Relaxed structures from a DFT study of an O vacancy near the interface of Al2O3 on GaN(0001)

They can include metastable forms and reference structures, such as a clean host or a free molecule. Learned potentials proposed many of the starting structures, and made any amorphous part.

A periodic cell (Al52Ga75H4N75O78, charge +2), relaxed in r2SCAN:
284
Lattice="11.4785 0 0 -0.4415 11.47 0 -0.3313 -0.3754 23.6772" pbc="T T T"
N 7.856 5.498 0.036
N 0.797 10.09 0.042
N 8.735 2.459 0.115
N 2.524 4.008 0.09
N 10.954 4.786 0.134
N 6.535 0.173 0.239
N 0.334 1.69 0.196
N 4.749 6.265 0.169
N 6.959 8.557 0.157
N 3.902 9.363 0.199
N 1.682 7.062 0.26
N 10.044 7.834 0.294
N 9.155 10.893 0.29
Ga 5.158 1.488 0.678
Ga 2.155 2.195 0.707
Ga 7.351 3.739 0.678
Ga 10.469 3.007 0.775
Ga 4.312 4.469 0.756
Ga 1.223 5.245 0.813
Ga 9.571 6.006 0.804
Ga 6.554 6.752 0.777
Ga 3.479 7.571 0.826
Ga 0.341 8.359 0.837
Ga 5.666 9.83 0.836
Ga 2.544 10.629 0.753
Ga 10.966 11.339 0.803
Ga 8.296 0.733 0.855
Ga 8.682 9.087 0.887
N 5.176 1.446 2.67
N 2.103 2.203 2.679
N 10.49 2.972 2.728
N 7.385 3.731 2.681
N 4.3 4.492 2.723
N 6.52 6.788 2.741
N 2.533 10.623 2.72
N 10.943 11.376 2.746
N 8.277 0.694 2.784
N 1.218 5.265 2.756
N 9.598 6.016 2.755
N 3.429 7.563 2.767
N 0.344 8.33 2.775
N 8.711 9.093 2.812
N 5.638 9.856 2.775
Ga 3.424 0.939 3.343
Ga 5.632 3.216 3.337
Ga 6.497 0.189 3.369
Ga 0.343 1.699 3.358
Ga 8.714 2.485 3.374
Ga 2.541 3.975 3.36
Ga 10.927 4.75 3.382
Ga 7.829 5.498 3.364
Ga 4.753 6.274 3.364
Ga 1.663 7.045 3.396
Ga 10.044 7.803 3.385
Ga 6.946 8.569 3.407
Ga 3.86 9.357 3.378
Ga 0.784 10.115 3.398
Ga 9.167 10.886 3.398
N 6.499 0.183 5.325
N 3.41 0.937 5.31
N 0.33 1.692 5.322
N 8.718 2.468 5.338
N 5.627 3.222 5.307
N 2.527 3.98 5.327
N 10.919 4.747 5.341
N 7.828 5.513 5.325
N 4.741 6.289 5.333
N 10.038 7.804 5.341
N 3.85 9.354 5.344
N 0.764 10.107 5.346
N 1.647 7.041 5.357
N 6.947 8.586 5.358
N 9.162 10.881 5.352
Ga 4.301 4.493 5.926
Ga 11.367 -0.085 5.982
Ga 8.266 0.679 5.967
Ga 5.171 1.446 5.953
Ga 2.086 2.197 5.968
Ga 10.487 2.96 5.971
Ga 7.388 3.735 5.961
Ga 1.201 5.248 5.966
Ga 9.591 6.021 5.963
Ga 6.517 6.795 5.951
Ga 3.414 7.564 5.952
Ga 0.316 8.324 5.967
Ga 8.726 9.091 5.972
Ga 5.623 9.875 5.956
Ga 2.521 10.634 5.962
N -0.106 -0.102 7.943
N 8.259 0.664 7.933
N 5.153 1.448 7.914
N 2.075 2.196 7.941
N 10.491 2.947 7.939
N 7.387 3.736 7.926
N 4.298 4.505 7.89
N 1.184 5.24 7.948
N 9.581 6.016 7.924
N 6.519 6.815 7.913
N 3.396 7.57 7.949
N 0.303 8.317 7.929
N 8.734 9.088 7.931
N 5.616 9.891 7.921
N 2.5 10.636 7.924
Ga 8.717 2.443 8.54
Ga 5.614 3.222 8.521
Ga 2.546 3.975 8.528
Ga 4.764 6.283 8.466
Ga 1.597 7.035 8.502
Ga 6.955 8.62 8.522
Ga 3.846 9.4 8.489
Ga 6.485 0.21 8.585
Ga 3.401 0.934 8.579
Ga 0.317 1.662 8.604
Ga 10.872 4.737 8.573
Ga 7.822 5.526 8.562
Ga 10.027 7.786 8.58
Ga 0.755 10.082 8.598
Ga 9.165 10.877 8.575
N 8.721 2.442 10.485
N 5.601 3.248 10.472
N 2.582 3.978 10.494
N 7.775 5.537 10.538
N 4.748 6.337 10.461
N 1.618 7.012 10.534
N 10.031 7.747 10.54
N 6.956 8.67 10.463
N 3.821 9.389 10.479
N 9.181 10.883 10.528
N 6.433 0.256 10.566
N 3.375 0.92 10.553
N 0.311 1.622 10.599
N 10.848 4.736 10.561
N 0.768 10.009 10.567
Ga 3.388 7.593 10.691
Ga 7.386 3.712 11.033
Ga 1.191 5.19 11.006
Ga 2.075 2.206 11.146
Ga 10.46 2.916 11.135
Ga 4.341 4.553 11.079
Ga 6.498 6.886 11.099
Ga 8.748 9.111 11.098
Ga 5.608 9.913 11.088
Ga 8.256 0.666 11.195
Ga 5.08 1.537 11.212
Ga 2.486 10.612 11.2
Ga 9.511 6.013 11.274
Ga 0.285 8.243 11.252
Ga -0.546 11.267 11.284
H 8.3 0.594 12.73
O 1.162 5.009 12.842
O 7.356 3.316 12.864
O 4.886 4.857 12.88
O 6.546 7.435 12.866
O 9.062 8.955 12.928
O 5.216 9.904 12.897
O 1.84 2.408 12.978
O 4.614 2.12 13.056
O 10.443 2.982 13.079
O 9.015 6.113 13.139
O -0.273 10.696 13.078
O 2.527 10.782 13.079
O 0.227 7.83 13.153
Al 5.729 3.363 13.712
Al 8.165 7.652 13.681
Al 0.582 3.546 13.783
Al 8.797 2.885 13.871
Al 0.85 6.359 13.937
Al 5.475 8.472 13.979
Al 4.083 10.876 14.021
Al 10.566 9.187 14.074
Al 3.025 2.361 14.326
Al 4.12 5.614 14.286
Al 1.105 11.112 14.264
O 2.504 6.296 14.69
O 8.695 1.333 14.757
O -0.26 5.191 14.817
Al 9.357 5.72 14.926
O 7.022 8.637 14.912
O 5.62 0.436 14.957
O 4.147 3.921 15.009
O 5.086 6.899 14.974
O 4.26 9.391 15.026
O 3.19 0.711 15.124
O 9.642 7.621 15.097
O 0.481 0.786 15.161
O 6.613 2.98 15.239
O 8.955 4.011 15.165
O 0.714 9.608 15.209
O 9.48 10.257 15.226
O 1.532 3.107 15.285
Al 10.203 0.515 15.371
Al 7.076 1.156 15.584
O 7.51 5.934 15.646
Al 8.036 9.646 16.005
Al 6.552 7.316 16.196
Al 7.465 4.212 16.303
Al 4.573 0.843 16.484
Al 2.421 6.556 16.486
Al 0.727 2.017 16.597
Al -0.131 5.104 16.63
O 7.298 11.091 16.579
Al 4.08 9.171 16.737
O 10.401 1.5 16.806
Al 4.363 4.006 16.802
O 0.726 6.598 16.769
O 9.738 5.813 16.923
O 2.592 8.253 16.853
Al 0.964 9.101 16.879
Al 9.648 7.594 17.057
O 7.989 8.249 17.111
O 6.194 1.437 17.188
O 3.853 2.38 17.209
O 5.945 4.557 17.401
O 3.223 5.274 17.382
O 5.331 8.02 17.353
O 10.752 8.933 17.428
O 0.119 3.597 17.458
O 4.016 10.784 17.466
O 8.531 3.817 17.76
Al 9.583 2.453 18.007
Al 7.177 0.372 18.093
O 1.586 1.409 18.092
O 1.55 9.868 18.456
O 8.531 1.197 18.745
Al 9.074 5.351 18.7
Al 3.289 2.31 18.913
O 9.709 7.2 18.971
Al 5.077 7.679 19.092
Al 10.295 9.355 19.115
Al 1.561 -0.006 19.201
O 2.162 3.694 19.317
Al 5.9 4.644 19.255
O 5.931 10.808 19.264
O -0.609 11.063 19.291
Al 0.344 3.499 19.365
O 10.741 4.974 19.393
Al 2.924 5.341 19.394
O 4.641 6.015 19.423
O 1.667 6.66 19.418
O 3.754 8.835 19.385
O 8.698 10.137 19.351
Al 4.119 10.676 19.391
O 10.603 2.224 19.466
O 3.414 0.614 19.597
O 4.802 3.261 19.638
Al 1.944 8.466 19.638
Al 9.89 0.536 19.694
O 7.558 5.206 19.709
Al -0.197 6.677 19.818
O 6.512 8.104 19.936
Al 7.135 9.694 19.879
O 0.111 8.514 20.066
O 1.592 -0.277 21.131
O 6.735 2.094 21.33
O 0.551 3.648 21.294
O 3.038 5.148 21.304
O 3.982 10.623 21.331
O 9.338 0.646 21.414
O 5.804 4.772 21.495
O 10.773 6.313 21.545
O 2.046 8.654 21.457
O 3.408 2.294 21.563
Al 5.233 2.929 21.553
O 8.975 3.858 21.58
O 7.255 9.764 21.644
Al 3.167 0.466 21.692
Al 7.613 5.134 21.658
O 8.022 6.926 21.728
O 4.829 7.649 21.729
O 10.036 9.271 21.74
Al 0.483 9.6 21.774
Al 8.345 2.14 21.907
Al 2.239 3.649 21.883
Al 10.617 4.515 21.936
Al 6.636 8.077 21.899
Al 4.478 5.9 21.987
Al 3.663 9.007 22.027
Al 9.631 7.532 22.146
Al 8.776 10.489 22.151
H 6.24 -0.235 22.895
H -0.02 1.293 22.852
H 1.351 6.71 22.916
N 5.26 2.868 23.648
N 3.091 0.512 23.659

A periodic cell (Al52Ga75H4N75O78), relaxed in r2SCAN:
284
Lattice="11.4785 0 0 -0.4415 11.47 0 -0.3313 -0.3754 23.6772" pbc="T T T"
N 7.857 5.496 0.038
N 0.791 10.085 0.037
N 8.736 2.456 0.114
N 2.522 4.006 0.079
N 10.95 4.783 0.125
N 6.957 8.552 0.15
N 6.535 0.17 0.233
N 0.333 1.686 0.194
N 4.743 6.263 0.176
N 3.9 9.362 0.19
N 1.679 7.06 0.254
N 10.038 7.831 0.295
N 9.15 10.888 0.286
Ga 5.155 1.482 0.677
Ga 2.155 2.193 0.705
Ga 7.349 3.737 0.679
Ga 2.541 10.626 0.748
Ga 10.471 3.006 0.775
Ga 4.308 4.465 0.758
Ga 1.22 5.24 0.807
Ga 9.57 6.001 0.808
Ga 6.552 6.749 0.777
Ga 3.475 7.571 0.826
Ga 0.337 8.355 0.838
Ga 5.664 9.825 0.83
Ga 10.963 11.334 0.802
Ga 8.295 0.731 0.856
Ga 8.677 9.082 0.891
N 5.18 1.438 2.667
N 2.109 2.198 2.675
N 10.498 2.968 2.724
N 7.39 3.725 2.676
N 4.302 4.485 2.717
N 1.223 5.258 2.747
N 6.526 6.783 2.735
N 2.536 10.618 2.71
N 10.951 11.369 2.743
N 8.282 0.688 2.781
N 9.607 6.01 2.756
N 3.432 7.558 2.759
N 0.349 8.326 2.771
N 8.717 9.086 2.812
N 5.643 9.85 2.765
Ga 5.635 3.211 3.34
Ga 6.502 0.179 3.375
Ga 3.427 0.93 3.35
Ga 0.35 1.693 3.363
Ga 8.721 2.482 3.375
Ga 2.545 3.971 3.369
Ga 10.938 4.745 3.394
Ga 7.834 5.494 3.368
Ga 4.758 6.268 3.365
Ga 1.668 7.038 3.401
Ga 10.054 7.798 3.396
Ga 6.95 8.564 3.414
Ga 3.864 9.352 3.378
Ga 0.793 10.107 3.41
Ga 9.175 10.88 3.402
N 6.511 0.169 5.324
N 3.418 0.921 5.31
N 0.343 1.684 5.32
N 8.733 2.463 5.33
N 5.637 3.216 5.3
N 2.536 3.974 5.326
N 10.938 4.74 5.346
N 7.841 5.508 5.319
N 4.753 6.28 5.315
N 1.659 7.031 5.345
N 10.058 7.798 5.344
N 3.86 9.344 5.325
N 9.181 10.873 5.347
N 6.958 8.579 5.355
N 0.782 10.095 5.353
Ga 4.311 4.493 5.94
Ga 11.388 -0.094 5.995
Ga 8.283 0.672 5.964
Ga 5.18 1.439 5.954
Ga 2.1 2.19 5.98
Ga 10.503 2.953 5.984
Ga 7.399 3.729 5.962
Ga 1.221 5.251 5.999
Ga 9.604 6.014 5.972
Ga 6.521 6.785 5.963
Ga 3.427 7.555 5.962
Ga 0.342 8.308 5.997
Ga 8.74 9.083 5.977
Ga 5.621 9.857 5.974
Ga 2.545 10.611 5.993
N -0.078 -0.106 7.949
N 8.286 0.658 7.914
N 5.168 1.44 7.898
N 2.093 2.183 7.939
N 10.511 2.939 7.944
N 7.405 3.728 7.912
N 4.31 4.504 7.884
N 9.598 6.008 7.921
N 6.53 6.804 7.905
N 3.42 7.554 7.901
N 0.346 8.295 7.948
N 8.761 9.082 7.924
N 5.611 9.862 7.922
N 2.537 10.599 7.945
N 1.213 5.248 7.967
Ga 6.504 0.186 8.55
Ga 8.73 2.44 8.547
Ga 5.624 3.222 8.515
Ga 2.567 3.965 8.548
Ga 4.754 6.299 8.524
Ga 6.972 8.609 8.515
Ga 3.419 0.91 8.586
Ga 0.344 1.658 8.629
Ga 10.9 4.737 8.581
Ga 7.831 5.52 8.565
Ga 1.687 7.045 8.607
Ga 10.062 7.777 8.582
Ga 3.85 9.313 8.6
Ga 0.783 10.068 8.616
Ga 9.189 10.872 8.576
N 5.621 3.233 10.447
N 4.777 6.317 10.44
N 6.988 8.67 10.444
N 6.484 0.233 10.49
N 3.396 0.899 10.54
N 8.731 2.442 10.486
N 2.598 3.958 10.509
N 7.802 5.529 10.533
N 10.057 7.746 10.536
N 3.84 9.293 10.55
N 9.213 10.886 10.522
N 0.339 1.627 10.626
N 10.866 4.731 10.556
N 1.698 7.013 10.571
N 0.787 10.008 10.578
Ga 1.222 5.208 10.997
Ga 10.467 2.918 11.143
Ga 7.382 3.71 11.054
Ga 4.375 4.553 11.072
Ga 6.502 6.882 11.065
Ga 8.772 9.11 11.08
Ga 5.611 9.912 11.054
Ga 8.27 0.656 11.18
Ga 5.146 1.491 11.156
Ga 2.121 2.193 11.193
Ga 0.339 8.217 11.232
Ga 2.535 10.573 11.203
Ga 9.529 6.014 11.261
Ga -0.515 11.265 11.294
Ga 3.488 7.503 11.404
H 8.296 0.598 12.714
O 1.086 5.012 12.829
O 6.56 7.489 12.829
O 7.305 3.353 12.877
O 4.778 4.775 12.932
O 9.077 8.989 12.916
O 5.324 10.102 12.876
O 4.826 1.825 12.97
O 1.842 2.435 13.037
O 10.394 2.997 13.089
O 9.009 6.148 13.127
O 0.202 7.856 13.149
O -0.267 10.728 13.102
O 2.526 10.839 13.074
Al 4.025 6.231 13.708
Al 8.156 7.697 13.651
Al 5.597 3.272 13.753
Al 0.518 3.578 13.778
Al 8.722 2.913 13.89
Al 0.84 6.385 13.903
Al 5.438 8.603 13.883
Al 4.125 11.085 13.929
Al 10.571 9.212 14.059
Al 1.129 11.113 14.292
Al 2.839 2.375 14.519
O 2.469 6.291 14.667
O 8.683 1.345 14.762
O -0.281 5.253 14.822
Al 9.348 5.757 14.899
O 5.052 7.03 14.907
O 7.006 8.7 14.869
O 4.244 9.53 14.944
O 4.144 3.507 14.991
O 5.599 0.491 15.063
O 9.618 7.639 15.098
O 3.124 0.71 15.169
O 0.469 0.776 15.209
O 6.677 2.985 15.23
O 8.964 4.053 15.172
O 0.702 9.598 15.216
O 9.467 10.27 15.23
O 1.376 3.145 15.347
Al 10.184 0.526 15.366
Al 7.071 1.204 15.629
O 7.487 5.971 15.647
Al 8.003 9.685 15.987
Al 6.49 7.361 16.1
Al 7.454 4.246 16.281
Al 2.459 6.532 16.428
Al 4.549 0.867 16.522
Al 0.643 2.009 16.648
Al -0.134 5.124 16.625
Al 4.07 9.213 16.631
O 7.292 11.129 16.606
Al 4.329 3.956 16.701
O 10.342 1.498 16.828
O 0.767 6.59 16.809
O 2.618 8.244 16.81
Al 0.963 9.039 16.868
O 9.737 5.846 16.953
Al 9.6 7.622 17.027
O 7.956 8.291 17.092
O 6.177 1.482 17.247
O 3.812 2.367 17.29
O 3.215 5.232 17.349
O 5.31 8.063 17.309
O 5.904 4.53 17.35
O 10.747 8.911 17.431
O 0.044 3.614 17.5
O 4 10.78 17.475
O 8.505 3.841 17.762
Al 9.552 2.477 18.032
Al 7.155 0.394 18.119
O 1.516 1.41 18.127
O 1.542 9.842 18.451
Al 9.054 5.374 18.697
O 8.507 1.214 18.784
Al 3.3 2.326 18.982
O 9.681 7.228 19.003
Al 5.063 7.686 19.035
Al 10.271 9.326 19.113
Al 1.54 -0.025 19.191
Al 5.883 4.641 19.181
O 2.145 3.7 19.336
O 5.913 10.807 19.273
O -0.628 11.039 19.299
Al 0.32 3.5 19.376
O 10.701 4.978 19.443
Al 2.917 5.342 19.356
O 4.635 6.017 19.381
O 1.653 6.653 19.431
O 3.742 8.819 19.414
O 8.681 10.136 19.355
Al 4.099 10.658 19.372
O 10.579 2.223 19.49
O 3.393 0.601 19.602
Al 1.936 8.456 19.642
Al 9.878 0.527 19.692
O 4.813 3.271 19.671
O 7.523 5.21 19.699
Al -0.213 6.681 19.827
O 6.486 8.097 19.921
Al 7.117 9.684 19.865
O 0.104 8.513 20.078
O 1.578 -0.288 21.132
O 6.73 2.089 21.344
O 0.538 3.645 21.302
O 3.038 5.153 21.294
O 3.973 10.62 21.329
O 9.33 0.637 21.42
O 3.393 2.292 21.54
O 5.795 4.78 21.531
O 2.035 8.644 21.465
Al 5.237 2.945 21.554
O 8.959 3.86 21.578
Al 7.593 5.132 21.649
O 10.775 6.324 21.562
O 7.243 9.752 21.634
Al 3.157 0.458 21.678
O 8.013 6.922 21.721
O 4.824 7.641 21.74
O 10.021 9.265 21.743
Al 0.472 9.59 21.769
Al 8.343 2.137 21.906
Al 2.233 3.656 21.869
Al 10.604 4.522 21.923
Al 6.623 8.068 21.889
Al 4.469 5.899 21.996
Al 3.657 9 22.015
Al 9.618 7.53 22.15
Al 8.761 10.481 22.146
H -0.02 1.288 22.85
H 6.238 -0.234 22.889
H 1.346 6.711 22.911
N 3.088 0.511 23.65
N 5.255 2.864 23.648

A periodic cell (Al52Ga75H4N75O78, charge +1, net moment 1 μB), relaxed in r2SCAN:
284
Lattice="11.4785 0 0 -0.4415 11.47 0 -0.3313 -0.3754 23.6772" pbc="T T T"
N 7.858 5.5 0.035
N 0.795 10.093 0.037
N 8.736 2.46 0.114
N 2.522 4.008 0.087
N 10.953 4.788 0.131
N 6.536 0.175 0.237
N 0.334 1.691 0.197
N 4.749 6.267 0.165
N 6.96 8.558 0.152
N 3.902 9.367 0.193
N 1.682 7.064 0.254
N 10.044 7.836 0.29
N 9.154 10.894 0.287
Ga 5.158 1.489 0.681
Ga 2.156 2.196 0.711
Ga 7.351 3.741 0.68
Ga 10.47 3.01 0.777
Ga 4.312 4.47 0.755
Ga 1.223 5.246 0.811
Ga 9.572 6.008 0.806
Ga 6.554 6.754 0.776
Ga 3.48 7.573 0.822
Ga 0.34 8.361 0.835
Ga 5.667 9.832 0.834
Ga 2.543 10.63 0.752
Ga 10.965 11.34 0.804
Ga 8.296 0.735 0.857
Ga 8.682 9.087 0.888
N 5.179 1.445 2.671
N 2.106 2.204 2.681
N 10.493 2.973 2.728
N 7.388 3.732 2.681
N 4.301 4.492 2.718
N 6.524 6.79 2.736
N 2.535 10.624 2.715
N 10.947 11.376 2.746
N 8.279 0.694 2.784
N 1.221 5.264 2.751
N 9.603 6.017 2.755
N 3.431 7.564 2.759
N 0.347 8.332 2.77
N 8.714 9.093 2.811
N 5.642 9.857 2.769
Ga 3.426 0.937 3.35
Ga 5.633 3.218 3.341
Ga 6.499 0.187 3.375
Ga 0.346 1.699 3.363
Ga 8.717 2.486 3.378
Ga 2.543 3.978 3.366
Ga 10.933 4.752 3.389
Ga 7.831 5.501 3.368
Ga 4.756 6.274 3.363
Ga 1.665 7.046 3.395
Ga 10.05 7.805 3.392
Ga 6.948 8.57 3.413
Ga 3.863 9.358 3.377
Ga 0.789 10.113 3.406
Ga 9.17 10.886 3.403
N 6.503 0.179 5.328
N 3.414 0.933 5.313
N 0.335 1.692 5.323
N 8.724 2.467 5.338
N 5.63 3.222 5.307
N 2.532 3.981 5.329
N 10.928 4.748 5.343
N 7.833 5.515 5.324
N 4.747 6.288 5.319
N 1.651 7.04 5.344
N 10.047 7.805 5.344
N 3.855 9.355 5.332
N 6.95 8.587 5.359
N 0.773 10.104 5.351
N 9.168 10.88 5.353
Ga 4.306 4.5 5.937
Ga 11.376 -0.088 5.989
Ga 8.27 0.677 5.972
Ga 5.175 1.445 5.958
Ga 2.093 2.197 5.975
Ga 10.494 2.962 5.977
Ga 7.392 3.736 5.963
Ga 1.211 5.258 5.984
Ga 9.597 6.022 5.968
Ga 6.515 6.794 5.959
Ga 3.418 7.565 5.951
Ga 0.33 8.318 5.985
Ga 8.731 9.089 5.978
Ga 5.619 9.87 5.973
Ga 2.533 10.625 5.98
N -0.097 -0.103 7.945
N 8.264 0.662 7.933
N 5.159 1.448 7.913
N 2.084 2.193 7.943
N 10.5 2.949 7.941
N 7.394 3.735 7.922
N 4.304 4.513 7.891
N 9.588 6.015 7.924
N 6.518 6.814 7.911
N 3.404 7.569 7.902
N 0.326 8.307 7.94
N 8.744 9.086 7.931
N 5.609 9.882 7.931
N 2.518 10.621 7.936
N 1.199 5.254 7.958
Ga 8.723 2.444 8.541
Ga 5.616 3.227 8.52
Ga 2.555 3.978 8.534
Ga 4.743 6.311 8.502
Ga 6.959 8.616 8.524
Ga 6.485 0.202 8.587
Ga 3.41 0.923 8.584
Ga 0.327 1.661 8.608
Ga 10.889 4.745 8.577
Ga 7.823 5.529 8.56
Ga 1.657 7.051 8.567
Ga 10.046 7.784 8.582
Ga 3.841 9.347 8.553
Ga 0.768 10.077 8.605
Ga 9.173 10.875 8.578
N 4.75 6.342 10.443
N 8.729 2.442 10.484
N 5.61 3.243 10.468
N 2.589 3.976 10.498
N 7.789 5.533 10.533
N 1.658 7.019 10.548
N 10.042 7.749 10.54
N 6.966 8.667 10.461
N 3.825 9.351 10.504
N 9.19 10.883 10.527
N 6.442 0.255 10.565
N 3.381 0.916 10.555
N 0.319 1.624 10.601
N 10.86 4.737 10.562
N 0.775 10.013 10.572
Ga 7.391 3.712 11.03
Ga 1.209 5.21 11.004
Ga 2.086 2.208 11.148
Ga 10.469 2.92 11.13
Ga 4.358 4.571 11.059
Ga 6.489 6.874 11.08
Ga 8.753 9.108 11.092
Ga 5.599 9.906 11.078
Ga 8.262 0.664 11.191
Ga 5.085 1.537 11.211
Ga 3.432 7.567 11.181
Ga 0.313 8.23 11.241
Ga 2.51 10.593 11.197
Ga 9.52 6.015 11.267
Ga -0.535 11.266 11.282
H 8.319 0.606 12.726
O 1.152 5.008 12.845
O 7.357 3.316 12.863
O 4.902 4.843 12.868
O 6.555 7.414 12.851
O 9.06 8.961 12.925
O 5.267 9.933 12.901
O 1.838 2.413 12.984
O 4.616 2.116 13.057
O 10.44 2.985 13.079
O 9.017 6.118 13.135
O -0.268 10.705 13.081
O 2.539 10.806 13.083
O 0.213 7.841 13.158
Al 5.72 3.375 13.7
Al 8.155 7.657 13.666
Al 0.577 3.547 13.778
Al 8.796 2.886 13.866
Al 0.848 6.369 13.923
Al 5.426 8.428 13.922
Al 4.108 10.858 13.994
Al 10.565 9.196 14.061
Al 4.076 5.658 14.215
Al 3.022 2.382 14.33
Al 1.113 11.133 14.265
O 2.461 6.28 14.735
O 8.68 1.341 14.762
O -0.273 5.221 14.824
Al 9.348 5.727 14.915
O 6.991 8.627 14.89
O 5.595 0.437 14.961
O 4.112 3.944 14.987
O 5.073 6.881 14.975
O 4.241 9.376 15.001
O 3.154 0.743 15.147
O 9.632 7.625 15.099
O 0.46 0.796 15.152
O 6.592 2.988 15.239
O 8.95 4.013 15.162
O 0.715 9.631 15.216
O 9.464 10.255 15.217
O 1.504 3.121 15.292
Al 10.187 0.511 15.368
Al 7.054 1.163 15.579
O 7.503 5.933 15.638
Al 8.007 9.64 15.975
Al 6.527 7.313 16.166
Al 7.457 4.217 16.294
Al 4.547 0.846 16.474
Al 2.392 6.544 16.512
Al 0.71 2.012 16.588
Al -0.155 5.097 16.631
O 7.281 11.089 16.565
Al 4.064 9.164 16.709
O 10.388 1.478 16.815
Al 4.351 4.026 16.773
O 9.716 5.818 16.931
O 0.71 6.567 16.855
O 2.572 8.25 16.86
Al 0.96 9.126 16.883
Al 9.635 7.604 17.043
O 7.974 8.255 17.097
O 6.176 1.435 17.186
O 3.849 2.4 17.204
O 5.316 8.02 17.342
O 5.934 4.564 17.393
O 3.218 5.275 17.408
O 10.749 8.937 17.425
O 0.077 3.583 17.461
O 4 10.776 17.452
O 8.518 3.814 17.758
Al 9.58 2.456 18.003
Al 7.168 0.37 18.08
O 1.575 1.411 18.087
O 1.55 9.878 18.463
O 8.52 1.196 18.74
Al 9.064 5.356 18.692
Al 3.286 2.319 18.903
O 9.703 7.215 18.974
Al 5.071 7.681 19.079
Al 10.284 9.346 19.113
Al 1.551 0.002 19.201
Al 5.894 4.646 19.24
O 2.15 3.692 19.319
O 5.92 10.808 19.253
O -0.617 11.059 19.296
Al 0.331 3.497 19.364
O 10.729 4.975 19.397
Al 2.923 5.338 19.39
O 4.643 6.019 19.432
O 1.671 6.66 19.443
O 3.749 8.834 19.391
O 8.69 10.139 19.351
Al 4.107 10.676 19.374
O 10.591 2.22 19.472
O 3.41 0.621 19.588
O 4.797 3.267 19.641
Al 1.941 8.467 19.639
Al 9.878 0.531 19.686
O 7.55 5.208 19.706
Al -0.198 6.678 19.809
O 6.505 8.106 19.932
Al 7.125 9.697 19.872
O 0.11 8.517 20.065
O 1.588 -0.267 21.131
O 6.732 2.094 21.331
O 0.545 3.647 21.295
O 3.039 5.143 21.304
O 3.978 10.629 21.323
O 9.33 0.645 21.411
O 5.804 4.773 21.502
O 10.772 6.316 21.541
O 2.042 8.663 21.458
O 3.407 2.294 21.564
Al 5.231 2.933 21.55
O 8.971 3.86 21.579
O 7.248 9.766 21.639
Al 3.166 0.47 21.69
Al 7.609 5.135 21.656
O 8.019 6.928 21.724
O 4.826 7.652 21.732
O 10.031 9.273 21.737
Al 0.48 9.605 21.77
Al 8.343 2.141 21.906
Al 2.236 3.648 21.88
Al 10.613 4.519 21.932
Al 6.632 8.078 21.895
Al 4.477 5.902 21.982
Al 3.662 9.012 22.021
Al 9.628 7.533 22.142
Al 8.77 10.489 22.148
H 6.241 -0.229 22.893
H -0.018 1.295 22.853
H 1.348 6.711 22.911
N 5.26 2.869 23.649
N 3.091 0.514 23.658
